Relaxed surfaces of C2V2ZnTi (R-3m)

Miller indices refer to the conventional cell with roughly a = 3.0 Å, c = 53.2 Å. A slab's termination, or an adsorbate's site, needn't be the most stable one. Unless it was free, the lattice is the bulk crystal's, which may come from another functional.

A (0001) slab (4 C, 2 Ti, 4 V and 2 Zn atoms), relaxed in r2SCAN with the first 6 atoms held:
12
Lattice="2.9792 0 0 -1.4896 2.58 0 0 0 30.3408" pbc="T T F"
Zn 0 0 11.573
V 0 1.72 13.704
C 1.49 0.86 14.683
Ti 0 0 16.067
C 0 1.72 17.282
Ti 1.49 0.86 18.496
V 0 0 7.363
C 1.49 0.86 8.377
V 0 1.72 9.45
C 0 0 19.881
V 0 1.72 20.862
Zn 1.49 0.86 22.92

A (0001) slab (4 C, 2 Ti, 4 V and 2 Zn atoms), relaxed in r2SCAN with the first 5 atoms held:
12
Lattice="2.9792 0 0 -1.4896 2.58 0 0 0 30.3298" pbc="T T F"
V 0 0 11.573
Zn 1.49 0.86 13.693
V 0 0 15.825
C 0 1.72 16.803
Ti 1.49 0.86 18.188
Zn 0 0 7.408
V 1.49 0.86 9.449
C 0 1.72 10.512
C 0 0 19.405
Ti 0 1.72 20.608
C 1.49 0.86 22.034
V 0 0 22.955
